Relaxed structures from a DFT study of In on Ta's site in Ta (Im-3m)

They can include metastable forms and reference structures, such as a clean host or a free molecule. Learned potentials proposed many of the starting structures, and made any amorphous part.

A periodic cell (InTa127), relaxed in PBEsol:
128
Lattice="0 13.1224 0 13.1224 0 0 0 0 -13.1224" pbc="T T T"
Ta 6.562 3.276 -13.119
Ta 3.276 6.562 -13.119
Ta 9.847 6.561 -13.119
Ta 6.562 9.847 -13.119
Ta 4.914 1.639 -11.482
Ta 8.209 1.639 -11.482
Ta 1.691 1.691 -11.534
Ta 11.433 1.691 -11.534
Ta 1.639 4.914 -11.482
Ta 4.925 4.925 -11.481
Ta 8.198 4.925 -11.481
Ta 11.485 4.914 -11.482
Ta 1.639 8.209 -11.482
Ta 4.926 8.198 -11.481
Ta 8.198 8.198 -11.481
Ta 11.484 8.209 -11.482
Ta 1.691 11.432 -11.534
Ta 11.433 11.432 -11.534
Ta 4.914 11.484 -11.482
Ta 8.209 11.484 -11.482
In 0.001 0.001 -9.843
Ta 3.292 0 -9.844
Ta 6.562 0 -9.844
Ta 9.832 0 -9.844
Ta 0.001 3.292 -9.844
Ta 3.285 3.285 -9.844
Ta 6.562 3.285 -9.844
Ta 9.838 3.285 -9.844
Ta 0 6.562 -9.844
Ta 3.285 6.562 -9.844
Ta 6.562 6.561 -9.844
Ta 9.838 6.561 -9.844
Ta 0 9.831 -9.844
Ta 3.285 9.838 -9.844
Ta 6.562 9.838 -9.844
Ta 9.839 9.838 -9.844
Ta 4.914 1.639 -8.205
Ta 8.21 1.639 -8.205
Ta 1.691 1.691 -8.153
Ta 11.433 1.691 -8.153
Ta 1.639 4.914 -8.205
Ta 4.926 4.925 -8.207
Ta 8.198 4.925 -8.207
Ta 11.485 4.914 -8.205
Ta 1.639 8.209 -8.205
Ta 4.926 8.198 -8.207
Ta 8.198 8.198 -8.207
Ta 11.484 8.209 -8.205
Ta 1.691 11.432 -8.153
Ta 11.433 11.433 -8.153
Ta 4.914 11.484 -8.205
Ta 8.21 11.484 -8.205
Ta 0.001 0 -6.552
Ta 3.285 0 -6.559
Ta 6.562 0 -6.559
Ta 9.839 0 -6.559
Ta 0.001 3.285 -6.559
Ta 6.562 3.276 -6.568
Ta 0.001 6.561 -6.559
Ta 3.276 6.562 -6.568
Ta 9.847 6.561 -6.568
Ta 0 9.838 -6.559
Ta 6.562 9.847 -6.568
Ta 3.297 3.296 -6.548
Ta 9.827 3.296 -6.548
Ta 6.562 6.561 -6.548
Ta 3.297 9.827 -6.548
Ta 9.827 9.827 -6.548
Ta 1.639 1.639 -4.93
Ta 4.926 1.637 -4.919
Ta 8.198 1.637 -4.919
Ta 11.485 1.639 -4.93
Ta 1.638 4.925 -4.919
Ta 4.925 4.925 -4.919
Ta 8.199 4.924 -4.919
Ta 11.486 4.925 -4.919
Ta 1.638 8.198 -4.919
Ta 4.925 8.198 -4.919
Ta 8.199 8.198 -4.919
Ta 11.486 8.198 -4.919
Ta 1.639 11.484 -4.93
Ta 4.926 11.486 -4.919
Ta 8.198 11.486 -4.919
Ta 11.484 11.484 -4.93
Ta 0.001 0 -3.283
Ta 3.285 0 -3.283
Ta 6.562 0 -3.283
Ta 9.838 0 -3.282
Ta 0.001 3.285 -3.282
Ta 3.276 3.276 -3.283
Ta 6.562 3.296 -3.282
Ta 9.847 3.276 -3.282
Ta 0.001 6.562 -3.282
Ta 3.296 6.562 -3.283
Ta 6.562 6.561 -3.283
Ta 9.828 6.561 -3.282
Ta 0 9.838 -3.282
Ta 3.276 9.847 -3.282
Ta 6.562 9.827 -3.283
Ta 9.848 9.847 -3.282
Ta 1.639 1.639 -1.635
Ta 4.926 1.637 -1.646
Ta 8.198 1.637 -1.646
Ta 11.485 1.639 -1.635
Ta 1.638 4.925 -1.646
Ta 4.925 4.925 -1.646
Ta 8.199 4.924 -1.646
Ta 11.486 4.925 -1.646
Ta 1.638 8.198 -1.646
Ta 4.925 8.198 -1.646
Ta 8.199 8.198 -1.646
Ta 11.486 8.198 -1.646
Ta 1.639 11.484 -1.635
Ta 4.926 11.486 -1.646
Ta 8.198 11.486 -1.646
Ta 11.485 11.484 -1.635
Ta 0.001 0 -0.013
Ta 3.285 0 -0.006
Ta 6.562 0 -0.006
Ta 9.839 0 -0.006
Ta 0.001 3.285 -0.006
Ta 3.297 3.296 -0.017
Ta 9.827 3.296 -0.017
Ta 0.001 6.562 -0.006
Ta 6.562 6.561 -0.017
Ta 0.001 9.838 -0.005
Ta 3.297 9.827 -0.017
Ta 9.827 9.827 -0.017
